Sc2ZrPdPt2 (C2/c)

Sc2ZrPdPt2 was derived from Sc2HfPt3 (Immm; itself a constructed crystal) by replacing Hf by Zr, then replacing 33.3% of the Pt by Pd in an ordered pattern.

r2SCAN: meta-GGA DFT, gave the structure
PBEsol: plane-wave DFT, relaxed for itself
PET-OMat-S: machine-learned potential, relaxed for itself

Computing times, on virtual CPUs of a shared AMD EPYC server
Method | k-points | One run
r2SCAN | 6×6×6 | 2.4 min on 1 CPU
PBEsol | 6×6×6 | 87 s on 1 CPU
r2SCAN (second run) | 6×6×6 | 98 s on 1 CPU
PET-OMat-S | n/a | under 1 s on 1 CPU
One run is the wall time to compute the 12-atom cell from scratch, at fixed geometry with those k-points, plus any analysis of its bands, orbitals and charges, which differs between methods.

The density of states is a broadened average over interpolated bands, and can be 20% or more from the value at the Fermi level itself.

data_Sc2ZrPdPt2
_symmetry_space_group_name_H-M 'C2/c'
_symmetry_Int_Tables_number 15
_cell_length_a 5.535
_cell_length_b 15.107
_cell_length_c 5.537
_cell_angle_alpha 90
_cell_angle_beta 103.68
_cell_angle_gamma 90
loop_
_atom_site_label
_atom_site_fract_x
_atom_site_fract_y
_atom_site_fract_z
Sc1 0 0.0747 0.25
Sc2 0 0.4284 0.25
Zr1 0.25 0.25 0
Pt1 0.25 0.75 0
Pd1 0 0.1087 0.75
Pt2 0 0.608 0.25

Formation energy (eV/atom): r2SCAN gives −1.121, PBEsol gives −1.026, PET-OMat-S gives −1.038
Volume per atom (Å³): r2SCAN gives 18.75, PBEsol gives 18.33, PET-OMat-S gives 19.09
Bulk modulus (GPa): PBEsol gives 144, PET-OMat-S gives 129
Density of states within 0.4 eV of E_F (states/eV per atom): r2SCAN gives 0.49, PBEsol gives 0.53
Shear modulus (GPa): PBEsol gives 45, PET-OMat-S gives 42
Debye temperature from elasticity (K): PBEsol gives 266, PET-OMat-S gives 258

It has no band gap in r2SCAN.

At 0 K, r2SCAN finds it unstable, with imaginary vibration at the zone centre (down to 54i cm⁻¹).